Relaxed point defects in AsPO5 (C2/c)

Each is one defect in a periodic cell, named by the atoms that it adds and removes. Nearby atoms may have rearranged, and its site needn't be the most stable one. Unless it was free, the lattice is the bulk crystal's, which may come from another functional.

One interstitial P atom (As12O60P13, charge +5), loosely relaxed in r2SCAN+rVV10:
85
Lattice="6.3376 -7.8214 0.0628 2.7473 7.8214 -5.9063 3.5903 7.8214 5.9691" pbc="T T T"
P 5.185 5.34 -4.394
P 8.355 1.403 -4.34
O 4.186 6.23 -3.609
O 7.37 2.284 -3.541
O 5.906 4.419 -3.407
O 9.108 0.504 -3.343
As 7.618 3.988 -2.957
As 4.497 7.91 -3.039
As 7.683 -3.869 -2.892
O 6.192 -0.537 -2.564
O 3.1 3.461 -2.427
O 9.427 3.637 -2.435
O 6.204 7.53 -2.388
O 7.893 5.642 -2.198
O 4.705 9.5 -2.155
O 8.009 -2.189 -2.117
O 4.889 1.662 -2.137
P 6.874 -1.374 -1.524
P 10.152 2.742 -1.468
P 7.008 6.635 -1.466
O 7.028 -4.583 -1.423
O 3.869 -0.691 -1.42
P 3.868 2.578 -1.44
O 6.919 3.361 -1.403
O 3.683 7.233 -1.446
O 7.054 10.985 -1.358
O 10.183 6.955 -1.193
O 8.903 1.937 -0.789
O 2.881 1.693 -0.667
O 9.234 9.388 -0.693
O 6.008 13.38 -0.715
O 6.001 -2.216 -0.629
O 7.509 -0.21 -0.603
O 5.89 5.833 -0.63
O 4.643 -4.475 -0.51
O 1.419 -0.452 -0.538
O 4.617 3.465 -0.401
O 7.78 7.413 -0.442
O 4.566 11.251 -0.424
As 3.134 0.024 -0.001
As 6.245 4.189 -0.027
As 6.302 -3.93 0.051
P 8.08 1.025 0.061
As 6.35 11.786 0.087
As 4.043 7.267 0.16
As 9.474 7.823 0.217
O 5.311 8.316 0.488
O 8.032 12.326 0.545
O 8.047 -3.446 0.594
O 4.935 0.387 0.565
O 7.992 4.439 0.551
O 11.188 8.323 0.661
O 6.624 -5.546 0.817
O 3.449 -1.582 0.803
O 6.962 1.798 0.794
O 3.71 5.796 0.879
O 9.762 6.193 0.932
O 6.755 10.189 0.889
O 9.082 0.43 1.09
O 5.569 -3.181 1.479
O 2.464 0.781 1.459
O 5.61 12.477 1.547
P 5.672 1.112 1.639
O 5.718 4.49 1.582
P 2.477 5.075 1.611
P 8.727 5.298 1.622
O 8.705 8.574 1.585
P 5.784 9.318 1.652
O 4.605 10.095 2.212
O 7.913 -1.642 2.271
O 4.833 2.193 2.256
O 7.69 6.209 2.301
O 6.427 0.237 2.619
O 3.201 4.196 2.595
O 9.491 4.395 2.598
O 6.366 8.404 2.697
As 5.027 3.832 3.097
As 8.079 7.847 3.067
As 8.099 -0.198 3.34
O 3.526 7.287 3.417
O 6.741 3.371 3.502
O 8.452 1.535 3.637
O 5.292 5.536 3.702
P 7.477 2.469 4.485
P 4.307 6.425 4.476

One interstitial P atom (As12O60P13, charge +4, atomic moments summing to 0.8 μB), loosely relaxed in r2SCAN+rVV10:
85
Lattice="6.3376 -7.8214 0.0628 2.7473 7.8214 -5.9063 3.5903 7.8214 5.9691" pbc="T T T"
P 5.193 5.322 -4.387
P 8.326 1.322 -4.315
O 7.312 2.231 -3.582
O 4.175 6.217 -3.648
O 5.928 4.457 -3.346
O 9.13 0.555 -3.247
As 7.638 3.902 -2.959
As 4.512 7.866 -2.981
As 7.733 -3.812 -2.873
O 6.179 -0.562 -2.521
O 6.312 7.41 -2.524
O 9.393 3.427 -2.431
O 3.14 3.502 -2.421
O 4.867 1.65 -2.192
O 8.06 5.549 -2.185
O 8.064 -2.123 -2.121
O 4.779 9.465 -2.101
P 7.158 6.595 -1.581
P 6.954 -1.312 -1.469
P 3.877 2.569 -1.463
O 7.118 -4.503 -1.378
O 3.848 -0.677 -1.434
P 10.181 2.658 -1.398
O 7.012 3.267 -1.4
O 3.911 7.201 -1.403
O 7.054 11.028 -1.39
O 10.242 7.093 -1.287
O 4.64 -4.236 -0.667
O 2.886 1.707 -0.673
O 6.07 5.694 -0.748
O 6.038 13.408 -0.702
O 1.401 -0.402 -0.566
O 7.604 -0.103 -0.631
O 9.325 9.505 -0.561
O 6.184 -2.139 -0.471
O 9.05 1.892 -0.512
O 4.673 3.446 -0.451
O 7.804 7.463 -0.54
O 4.588 11.32 -0.46
As 3.101 0.023 0.002
As 6.334 4.037 0.003
As 6.297 -3.945 0.063
As 4.563 6.807 0.133
As 6.36 11.796 0.079
P 8.078 1.039 0.25
As 9.516 7.823 0.164
O 3.1 5.851 0.43
O 4.922 8.534 0.516
O 4.871 0.393 0.592
O 8.059 12.261 0.578
O 6.45 -5.661 0.664
O 6.808 1.895 0.712
O 8.013 4.286 0.662
O 3.431 -1.604 0.764
O 9.694 6.12 0.778
O 11.182 8.109 0.818
O 7.921 -3.753 0.913
O 6.701 10.182 0.86
O 5.504 -3.248 1.478
O 8.743 0.527 1.495
O 2.413 0.764 1.472
O 5.62 4.608 1.494
O 5.627 12.508 1.539
P 5.576 1.191 1.637
P 2.363 5.111 1.599
P 8.752 5.274 1.624
O 8.701 8.511 1.552
P 5.698 9.321 1.616
O 4.716 2.306 2.169
O 7.789 -1.676 2.342
O 7.698 6.174 2.284
O 4.636 10.173 2.306
O 3.288 4.447 2.589
O 9.545 4.461 2.643
O 6.34 8.344 2.581
O 6.345 0.395 2.661
As 8.06 7.826 3.04
As 5.004 3.911 3.071
As 8.131 -0.078 3.169
O 6.698 3.332 3.41
O 3.536 7.284 3.367
O 8.486 1.615 3.726
O 5.337 5.573 3.731
P 4.295 6.462 4.449
P 7.49 2.547 4.477

O in place of one As atom (As11O61P12, charge +1, atomic moments summing to 1.7 μB), loosely relaxed in r2SCAN+rVV10:
84
Lattice="6.3376 -7.8214 0.0628 2.7473 7.8214 -5.9063 3.5903 7.8214 5.9691" pbc="T T T"
P 5.242 5.272 -4.393
P 8.363 1.314 -4.344
O 7.427 2.289 -3.65
O 4.247 6.167 -3.63
O 9.129 0.452 -3.358
O 5.953 4.364 -3.398
As 4.545 0.009 -2.923
As 4.57 7.817 -2.889
As 7.699 3.918 -2.828
O 6.301 -0.494 -2.42
O 3.021 3.438 -2.386
O 6.291 7.366 -2.362
O 9.435 3.461 -2.32
O 4.831 1.684 -2.217
O 4.848 9.494 -2.206
O 7.986 -2.332 -2.09
O 8.032 5.572 -2.117
O 7.015 11.044 -1.454
P 7.012 -1.344 -1.361
O 3.882 -0.692 -1.441
P 3.835 2.546 -1.423
P 10.203 2.564 -1.366
O 7.015 3.196 -1.395
P 7.012 6.45 -1.38
O 3.87 7.149 -1.422
O 10.176 7.11 -1.391
O 6.908 -5.067 -1.319
O 2.844 1.636 -0.687
O 6.003 5.534 -0.678
O 9.055 9.386 -0.71
O 6.022 13.399 -0.733
O 5.927 -2.134 -0.603
O 9.203 1.676 -0.608
O 1.47 -0.504 -0.486
O 4.593 3.436 -0.46
O 4.428 -4.456 -0.365
O 7.821 -0.463 -0.433
O 4.64 11.252 -0.426
O 6.447 -4.66 -0.267
O 7.746 7.283 -0.334
As 6.374 11.769 -0.013
As 3.185 -0.022 0.052
As 6.33 3.895 0.074
As 9.472 7.793 0.076
As 3.197 7.858 0.063
O 8.161 -3.286 0.417
O 4.896 0.49 0.531
O 4.926 8.399 0.533
O 8.086 12.256 0.533
O 8.08 4.359 0.617
O 11.207 8.32 0.584
O 6.827 -5.768 0.839
O 3.516 -1.654 0.787
O 6.65 2.25 0.791
O 9.833 6.149 0.839
O 6.697 10.16 0.833
O 3.576 6.279 0.854
P 2.508 5.298 1.429
O 2.494 0.672 1.529
P 5.644 1.36 1.539
O 5.658 4.605 1.522
P 5.694 9.238 1.535
O 5.733 12.543 1.46
O 5.634 -3.239 1.599
O 8.822 0.735 1.592
P 8.823 5.264 1.584
O 8.835 8.5 1.575
O 7.834 -1.652 2.299
O 4.634 2.254 2.269
O 4.665 10.158 2.284
O 7.836 6.15 2.355
O 6.396 0.464 2.516
O 3.228 4.395 2.457
O 6.401 8.332 2.535
O 9.613 4.384 2.605
As 5.044 11.841 2.834
As 8.124 -0.014 3.039
As 4.925 3.926 2.968
O 6.634 3.437 3.533
O 3.529 7.432 3.54
O 5.266 5.589 3.685
O 8.384 1.687 3.795
P 7.324 2.523 4.544
P 4.291 6.484 4.458

O in place of one As atom (As11O61P12, charge +3), loosely relaxed in r2SCAN+rVV10:
84
Lattice="6.3376 -7.8214 0.0628 2.7473 7.8214 -5.9063 3.5903 7.8214 5.9691" pbc="T T T"
P 8.389 1.322 -4.418
P 5.263 5.3 -4.428
O 7.46 2.418 -3.807
O 4.267 6.163 -3.635
O 6.093 4.41 -3.471
O 9.164 0.582 -3.369
As 4.605 7.828 -2.914
As 7.652 3.815 -2.694
O 6.299 -0.47 -2.44
O 9.416 3.408 -2.436
O 3.025 3.498 -2.372
O 6.302 7.284 -2.398
O 4.781 1.694 -2.251
O 4.885 9.494 -2.203
O 8.044 5.468 -2.094
O 7.936 -2.396 -2.032
O 3.829 -0.674 -1.479
O 3.876 7.138 -1.462
P 7.014 -1.313 -1.414
P 10.204 2.547 -1.391
P 3.804 2.552 -1.426
O 6.945 3.064 -1.358
P 6.999 6.394 -1.378
O 10.126 7.12 -1.427
O 7.011 11.039 -1.419
O 6.193 -5.422 -0.727
O 5.817 -2.015 -0.656
O 2.757 1.656 -0.747
O 9.19 1.654 -0.664
O 6.014 5.462 -0.664
O 5.987 13.4 -0.747
O 4.926 -4.629 -0.613
O 9.169 9.456 -0.618
O 1.429 -0.51 -0.464
O 4.597 11.281 -0.468
O 7.832 -0.535 -0.419
O 4.579 3.384 -0.405
O 7.745 7.276 -0.387
As 3.136 0.023 0.007
As 3.226 7.831 0.023
As 6.355 11.788 -0.01
As 6.337 3.827 0.132
As 9.465 7.763 0.072
O 1.868 4.456 0.384
O 6.268 -3.058 0.486
O 4.826 0.592 0.462
O 4.901 8.444 0.506
O 6.686 -5.645 0.587
O 8.091 4.318 0.598
O 11.198 8.271 0.605
O 8.096 12.24 0.557
O 3.517 -1.62 0.743
O 6.694 2.192 0.831
O 9.82 6.126 0.809
O 3.653 6.216 0.814
O 6.636 10.198 0.871
P 2.656 5.227 1.434
O 5.71 12.575 1.448
O 5.869 -2.621 1.539
O 8.852 0.631 1.542
O 2.487 0.706 1.511
P 5.678 1.272 1.529
O 5.744 4.541 1.593
P 8.819 5.243 1.574
O 8.817 8.492 1.556
P 5.651 9.244 1.552
O 6.399 0.153 2.281
O 3.335 4.207 2.347
O 7.831 6.136 2.333
O 7.979 -1.814 2.374
O 4.645 10.135 2.402
O 4.863 2.145 2.49
O 6.368 8.294 2.493
O 9.617 4.38 2.605
As 5.052 11.838 2.81
As 8.096 -0.079 2.978
As 5.004 3.902 3.047
As 8.08 7.833 3.011
O 8.181 1.664 3.476
O 5.19 5.634 3.631
O 3.473 7.497 3.591
O 6.702 3.664 3.811
P 7.381 2.483 4.462
P 4.245 6.508 4.459

O in place of one As atom (As11O61P12, charge -1, atomic moments summing to 1.7 μB), loosely relaxed in r2SCAN+rVV10:
84
Lattice="6.3376 -7.8214 0.0628 2.7473 7.8214 -5.9063 3.5903 7.8214 5.9691" pbc="T T T"
P 8.425 1.373 -4.417
P 5.244 5.269 -4.392
O 7.449 2.277 -3.637
O 4.241 6.164 -3.633
O 9.118 0.44 -3.388
O 5.943 4.365 -3.388
As 4.595 -0.003 -2.903
As 7.696 3.898 -2.852
As 4.512 7.828 -2.917
O 6.322 -0.401 -2.377
O 3.069 3.465 -2.391
O 9.427 3.479 -2.285
O 6.257 7.369 -2.348
O 7.974 -2.286 -2.152
O 4.822 1.686 -2.22
O 4.827 9.493 -2.207
O 7.997 5.572 -2.136
O 3.841 -0.665 -1.452
O 6.91 -4.777 -1.442
P 3.832 2.551 -1.424
P 10.188 2.558 -1.356
O 7.009 3.198 -1.402
P 6.987 6.445 -1.385
O 10.17 7.076 -1.395
O 3.836 7.155 -1.43
O 7.035 11.034 -1.415
P 6.951 -1.393 -1.348
O 9.009 9.315 -0.761
O 5.897 -2.249 -0.745
O 2.83 1.646 -0.703
O 5.974 5.526 -0.686
O 6.034 13.387 -0.693
O 9.179 1.661 -0.62
O 1.452 -0.5 -0.456
O 6.51 -4.247 -0.398
O 7.794 -0.533 -0.394
O 4.61 3.409 -0.445
O 4.634 11.23 -0.414
O 4.286 -4.483 -0.307
O 7.74 7.239 -0.326
As 3.17 -0.012 0.045
As 6.373 11.747 0.028
As 9.499 0.014 0.131
As 6.324 3.898 0.07
As 9.485 7.793 0.076
O 2.069 4.439 0.388
O 4.888 0.498 0.513
O 4.914 8.424 0.499
O 8.065 4.385 0.591
O 11.203 8.327 0.583
O 8.07 12.252 0.559
O 6.825 -5.703 0.818
O 3.505 -1.649 0.786
O 6.639 2.251 0.795
O 9.84 6.144 0.841
O 6.709 10.134 0.838
O 3.638 6.321 0.904
P 2.589 5.289 1.449
O 2.512 0.672 1.534
P 5.628 1.359 1.541
O 5.65 4.599 1.526
P 5.697 9.208 1.531
O 5.707 12.485 1.492
O 5.644 -3.207 1.619
O 8.814 0.746 1.595
P 8.832 5.254 1.58
O 8.832 8.489 1.572
O 7.866 -1.655 2.272
O 4.608 2.26 2.253
O 4.701 10.114 2.308
O 7.865 6.134 2.378
O 6.372 0.44 2.497
O 9.607 4.327 2.534
O 6.419 8.286 2.498
O 3.29 4.493 2.592
As 5.024 11.804 2.905
As 8.12 -0.014 3.044
As 4.96 3.915 3.007
O 6.629 3.339 3.461
O 3.542 7.39 3.543
O 8.353 1.631 3.829
O 5.319 5.568 3.764
P 4.301 6.467 4.482
P 7.307 2.516 4.593

O in place of one As atom (As11O61P12, charge -3), loosely relaxed in r2SCAN+rVV10:
84
Lattice="6.3376 -7.8214 0.0628 2.7473 7.8214 -5.9063 3.5903 7.8214 5.9691" pbc="T T T"
P 8.43 1.395 -4.452
P 5.235 5.285 -4.381
O 7.477 2.225 -3.624
O 4.23 6.206 -3.648
O 9.193 0.482 -3.47
O 5.891 4.394 -3.36
As 4.641 -0.014 -2.894
As 1.391 3.915 -2.895
As 7.763 3.987 -2.95
As 4.537 7.843 -2.921
O 6.349 -0.405 -2.41
O 3.135 3.445 -2.397
O 9.506 3.5 -2.269
O 6.262 7.393 -2.323
O 4.871 1.664 -2.199
O 4.861 9.491 -2.19
O 7.98 -2.279 -2.119
O 8.017 5.627 -2.039
O 6.836 -4.97 -1.531
O 3.823 -0.668 -1.468
O 3.825 7.17 -1.454
P 3.87 2.535 -1.427
O 7.055 3.259 -1.445
O 10.154 7.067 -1.398
O 7.025 11.072 -1.398
P 6.933 -1.403 -1.316
P 10.216 2.565 -1.347
P 6.982 6.467 -1.344
O 8.95 9.278 -0.807
O 5.891 -2.179 -0.682
O 2.857 1.64 -0.707
O 5.944 5.554 -0.667
O 9.194 1.672 -0.62
O 6.022 13.399 -0.641
O 1.456 -0.495 -0.448
O 7.794 -0.486 -0.388
O 4.641 3.385 -0.437
O 4.649 11.21 -0.37
O 6.418 -4.574 -0.275
O 7.696 7.269 -0.254
As 3.192 -0.021 0.038
As 6.349 3.91 0.034
As 9.489 0.019 0.115
As 9.469 7.8 0.065
As 6.356 11.748 0.095
O 2.089 4.436 0.399
O 4.903 0.508 0.482
O 4.942 8.388 0.485
O 11.239 8.354 0.513
O 8.067 4.4 0.591
O 8.04 12.29 0.568
O 6.875 -5.676 0.727
O 3.505 -1.646 0.79
O 6.654 2.251 0.763
O 9.845 6.155 0.837
O 6.736 10.109 0.822
O 3.631 6.335 0.898
P 2.578 5.304 1.45
O 2.554 0.679 1.529
P 5.633 1.373 1.513
O 5.643 4.597 1.51
P 5.711 9.194 1.523
O 5.64 -3.23 1.592
O 8.833 0.752 1.605
P 8.848 5.253 1.587
O 8.873 8.503 1.575
O 5.679 12.42 1.587
O 4.596 2.261 2.222
O 7.864 -1.632 2.275
O 4.706 10.072 2.269
O 7.873 6.147 2.366
O 6.363 0.444 2.466
O 9.586 4.324 2.53
O 6.458 8.28 2.481
O 3.281 4.517 2.608
As 8.106 -0.001 3.046
As 4.939 3.923 2.995
O 6.585 3.29 3.372
O 3.526 7.396 3.578
O 8.311 1.634 3.831
O 5.298 5.58 3.766
P 4.284 6.465 4.509
P 7.23 2.515 4.561
O 7.661 3.402 5.622

O in place of one As atom (As11O61P12, charge -5), loosely relaxed in r2SCAN+rVV10:
84
Lattice="6.3376 -7.8214 0.0628 2.7473 7.8214 -5.9063 3.5903 7.8214 5.9691" pbc="T T T"
P 8.517 1.274 -4.495
P 5.228 5.265 -4.405
O 7.551 2.215 -3.712
O 4.226 6.161 -3.654
O 5.865 4.333 -3.411
O 9.092 0.371 -3.312
As 4.622 0.015 -2.914
As 7.695 3.869 -2.887
As 4.469 7.816 -2.937
As 7.657 -3.9 -2.795
O 6.356 -0.284 -2.475
O 3.195 3.487 -2.458
O 7.945 -2.138 -2.262
O 9.508 3.514 -2.322
O 6.225 7.378 -2.335
O 4.845 1.678 -2.207
O 4.844 9.485 -2.232
O 7.966 5.621 -2.102
O 7.052 -4.583 -1.465
O 3.789 -0.639 -1.489
P 3.831 2.566 -1.457
P 6.951 -1.314 -1.406
P 10.219 2.57 -1.394
O 6.991 3.182 -1.402
P 6.959 6.461 -1.367
O 3.862 7.128 -1.429
O 10.144 7.067 -1.408
O 7.023 11.048 -1.389
O 9.033 9.302 -0.793
O 5.851 -1.977 -0.749
O 2.842 1.65 -0.725
O 9.203 1.693 -0.658
O 5.925 5.532 -0.689
O 6.019 13.385 -0.655
O 1.466 -0.561 -0.414
O 7.82 -0.444 -0.42
O 4.618 3.358 -0.412
O 4.641 11.226 -0.428
O 4.161 -4.388 -0.327
O 7.681 7.275 -0.302
As 3.168 0.003 0.025
As 3.179 7.847 0.035
As 6.301 3.898 0.052
As 9.488 7.791 0.079
As 6.339 11.731 0.106
O 2.247 4.447 0.337
O 4.984 8.372 0.405
O 4.892 0.521 0.479
O 7.996 4.433 0.524
O 8.033 12.284 0.534
O 6.856 -6.053 0.606
O 11.179 8.176 0.612
O 6.272 -3.81 0.749
O 3.504 -1.662 0.784
O 6.643 2.25 0.813
O 9.786 6.12 0.806
O 6.742 10.093 0.804
O 3.688 6.374 0.948
P 2.653 5.3 1.431
O 2.567 0.641 1.549
P 5.617 1.359 1.531
O 5.63 4.586 1.531
O 8.793 8.517 1.536
P 5.692 9.184 1.49
O 5.688 -3.022 1.6
O 8.846 0.755 1.574
P 8.781 5.247 1.559
O 5.634 12.399 1.571
O 7.904 -1.665 2.237
O 4.589 2.249 2.249
O 4.675 10.047 2.168
O 9.499 4.287 2.444
O 7.838 6.162 2.35
O 6.341 0.431 2.479
O 6.427 8.271 2.465
O 3.301 4.517 2.625
As 8.136 0 3.048
As 4.959 3.9 3.029
O 6.625 3.289 3.399
O 3.575 7.377 3.575
O 8.384 1.658 3.848
O 5.324 5.554 3.788
P 4.301 6.441 4.516
P 7.324 2.54 4.589

O in place of one As atom (As11O61P12, charge +2, atomic moments summing to 0.9 μB), loosely relaxed in r2SCAN+rVV10:
84
Lattice="6.3376 -7.8214 0.0628 2.7473 7.8214 -5.9063 3.5903 7.8214 5.9691" pbc="T T T"
P 8.379 1.338 -4.428
P 5.234 5.32 -4.419
O 7.455 2.429 -3.828
O 4.231 6.199 -3.648
O 9.153 0.606 -3.369
O 6.03 4.439 -3.44
As 4.584 7.848 -2.914
As 7.691 3.909 -2.798
O 6.269 -0.524 -2.378
O 9.432 3.432 -2.433
O 3.042 3.499 -2.394
O 6.28 7.307 -2.384
O 4.787 1.685 -2.25
O 4.877 9.5 -2.195
O 7.88 -2.448 -1.983
O 8.037 5.522 -2.049
O 3.801 -0.667 -1.481
O 3.848 7.138 -1.472
P 3.814 2.557 -1.435
P 10.186 2.556 -1.395
O 6.988 3.143 -1.425
P 6.989 6.43 -1.359
O 10.121 7.124 -1.434
O 7.038 11.04 -1.414
P 6.957 -1.375 -1.331
O 2.759 1.667 -0.759
O 5.996 13.398 -0.756
O 6.196 -5.432 -0.747
O 9.182 1.649 -0.668
O 4.925 -4.65 -0.637
O 5.755 -2.076 -0.571
O 6.009 5.499 -0.638
O 9.172 9.462 -0.609
O 1.422 -0.5 -0.455
O 4.601 11.271 -0.463
O 7.813 -0.582 -0.383
O 4.603 3.388 -0.431
O 7.734 7.324 -0.369
As 3.128 0.036 0.006
As 3.224 7.814 0.028
As 6.356 11.786 -0.016
As 6.354 3.831 0.086
As 9.472 7.767 0.069
O 1.984 4.39 0.371
O 6.223 -3.101 0.549
O 4.821 0.595 0.452
O 4.906 8.459 0.493
O 6.684 -5.66 0.572
O 8.105 4.319 0.582
O 11.203 8.265 0.599
O 8.08 12.261 0.555
O 3.487 -1.599 0.754
O 6.701 2.178 0.764
O 9.819 6.126 0.805
O 3.687 6.233 0.826
O 6.651 10.201 0.873
P 2.682 5.202 1.402
O 5.697 12.573 1.449
O 8.864 0.64 1.539
O 2.487 0.724 1.513
P 5.694 1.275 1.503
P 5.664 9.24 1.543
O 5.775 4.52 1.577
P 8.822 5.236 1.567
O 8.852 8.474 1.58
O 5.741 -2.692 1.653
O 6.416 0.154 2.247
O 7.834 6.127 2.328
O 8.025 -1.807 2.352
O 3.375 4.248 2.396
O 4.66 10.128 2.403
O 4.896 2.144 2.478
O 6.382 8.288 2.476
O 9.616 4.357 2.587
As 5.051 11.829 2.815
As 8.105 -0.116 2.957
As 5.014 3.908 3.031
As 8.096 7.819 3.027
O 8.162 1.635 3.47
O 5.223 5.637 3.649
O 3.488 7.498 3.59
O 6.709 3.648 3.799
P 7.381 2.467 4.451
P 4.26 6.51 4.455

O in place of one As atom (As11O61P12, charge +4, atomic moments summing to 0.9 μB), loosely relaxed in r2SCAN+rVV10:
84
Lattice="6.3376 -7.8214 0.0628 2.7473 7.8214 -5.9063 3.5903 7.8214 5.9691" pbc="T T T"
P 8.356 1.31 -4.398
P 5.262 5.305 -4.424
O 7.481 2.449 -3.833
O 4.269 6.169 -3.628
O 6.102 4.419 -3.469
O 9.168 0.587 -3.386
As 4.627 7.825 -2.91
As 7.66 3.834 -2.687
O 6.319 -0.456 -2.456
O 9.419 3.413 -2.449
O 3.036 3.507 -2.372
O 6.308 7.29 -2.394
O 4.787 1.695 -2.261
O 4.884 9.493 -2.202
O 8.053 5.479 -2.085
O 7.904 -2.444 -1.955
O 3.82 -0.661 -1.489
O 3.856 7.14 -1.472
P 6.994 -1.304 -1.411
P 3.815 2.555 -1.432
P 10.204 2.553 -1.396
O 6.952 3.063 -1.364
P 6.997 6.394 -1.372
O 10.123 7.119 -1.433
O 7.028 11.044 -1.413
O 2.763 1.659 -0.752
O 5.986 13.396 -0.75
O 6.198 -5.394 -0.72
O 5.748 -1.968 -0.677
O 9.181 1.66 -0.674
O 6.012 5.461 -0.665
O 9.156 9.457 -0.631
O 4.924 -4.7 -0.55
O 1.432 -0.512 -0.461
O 4.598 11.284 -0.472
O 7.815 -0.56 -0.389
O 4.591 3.373 -0.399
O 7.737 7.281 -0.379
As 3.141 0.029 0.007
As 3.217 7.845 0.009
As 6.355 11.79 0
As 6.342 3.824 0.129
As 9.45 7.743 0.07
O 6.182 -2.981 0.431
O 6.71 -5.696 0.52
O 4.832 0.592 0.466
O 1.937 4.294 0.473
O 4.89 8.443 0.504
O 8.091 4.32 0.599
O 11.194 8.287 0.584
O 8.094 12.241 0.565
O 3.51 -1.616 0.736
O 6.708 2.191 0.831
O 9.825 6.122 0.803
O 3.636 6.191 0.779
O 6.633 10.199 0.867
O 5.784 -2.562 1.507
O 8.864 0.622 1.545
O 2.489 0.716 1.511
P 5.689 1.273 1.526
P 2.679 5.22 1.463
O 8.831 8.499 1.548
P 5.647 9.244 1.547
O 5.709 12.591 1.454
O 5.743 4.538 1.595
P 8.821 5.242 1.575
O 6.411 0.152 2.28
O 7.837 6.139 2.334
O 7.982 -1.818 2.359
O 3.336 4.194 2.38
O 4.65 10.136 2.409
O 4.885 2.141 2.504
O 6.371 8.29 2.477
O 9.621 4.383 2.609
As 5.06 11.839 2.81
As 8.098 -0.086 2.975
As 8.08 7.841 3
As 5.035 3.895 3.058
O 8.193 1.667 3.475
O 5.181 5.64 3.615
O 3.47 7.51 3.606
O 6.735 3.686 3.828
P 7.366 2.465 4.444
P 4.245 6.508 4.464

O in place of one As atom (As11O61P12, charge -2, atomic moments summing to 0.8 μB), loosely relaxed in r2SCAN+rVV10:
84
Lattice="6.3376 -7.8214 0.0628 2.7473 7.8214 -5.9063 3.5903 7.8214 5.9691" pbc="T T T"
P 8.468 1.39 -4.465
P 5.252 5.278 -4.384
O 7.51 2.307 -3.688
O 4.26 6.18 -3.618
O 9.174 0.488 -3.441
O 5.957 4.372 -3.387
As 4.644 -0.014 -2.896
As 1.406 3.93 -2.92
As 7.72 3.918 -2.864
As 4.539 7.841 -2.915
O 6.358 -0.396 -2.411
O 3.142 3.451 -2.404
O 9.452 3.495 -2.296
O 6.279 7.391 -2.329
O 4.872 1.67 -2.205
O 4.841 9.512 -2.211
O 7.973 -2.277 -2.107
O 8.011 5.592 -2.146
O 6.876 -5.029 -1.558
O 3.823 -0.656 -1.468
P 3.873 2.543 -1.43
P 10.201 2.574 -1.354
O 7.033 3.211 -1.408
P 6.994 6.446 -1.379
O 10.169 7.066 -1.391
O 3.836 7.175 -1.449
O 7.025 11.074 -1.397
P 6.927 -1.397 -1.31
O 8.953 9.269 -0.803
O 5.878 -2.153 -0.662
O 2.866 1.651 -0.697
O 5.974 5.517 -0.709
O 9.189 1.681 -0.621
O 6.029 13.412 -0.638
O 6.35 -4.678 -0.391
O 1.458 -0.485 -0.443
O 7.801 -0.484 -0.391
O 4.641 3.394 -0.433
O 4.63 11.253 -0.414
O 7.737 7.204 -0.291
As 3.192 -0.011 0.036
As 9.49 0.023 0.121
As 6.337 3.901 0.079
As 9.476 7.787 0.072
As 6.356 11.757 0.083
O 2.022 4.426 0.409
O 4.902 0.506 0.507
O 4.936 8.393 0.475
O 11.239 8.369 0.533
O 8.067 4.404 0.583
O 8.047 12.274 0.591
O 6.906 -5.67 0.754
O 3.511 -1.646 0.789
O 6.653 2.254 0.795
O 9.853 6.147 0.847
O 6.726 10.116 0.806
O 3.613 6.324 0.889
P 2.561 5.292 1.44
O 2.546 0.672 1.536
P 5.625 1.375 1.539
O 5.639 4.619 1.523
P 5.707 9.198 1.514
O 5.661 -3.192 1.6
O 8.83 0.756 1.61
P 8.846 5.252 1.595
O 8.859 8.502 1.563
O 5.681 12.437 1.57
O 4.593 2.273 2.24
O 4.703 10.1 2.234
O 7.856 -1.631 2.27
O 7.87 6.146 2.37
O 6.363 0.45 2.491
O 9.582 4.322 2.546
O 6.452 8.292 2.482
O 3.273 4.52 2.601
As 4.936 3.936 3.008
As 8.113 0.01 3.055
O 6.591 3.315 3.409
O 3.529 7.403 3.575
O 5.303 5.587 3.77
O 8.306 1.649 3.856
P 4.289 6.474 4.509
P 7.224 2.524 4.593
O 7.653 3.394 5.68
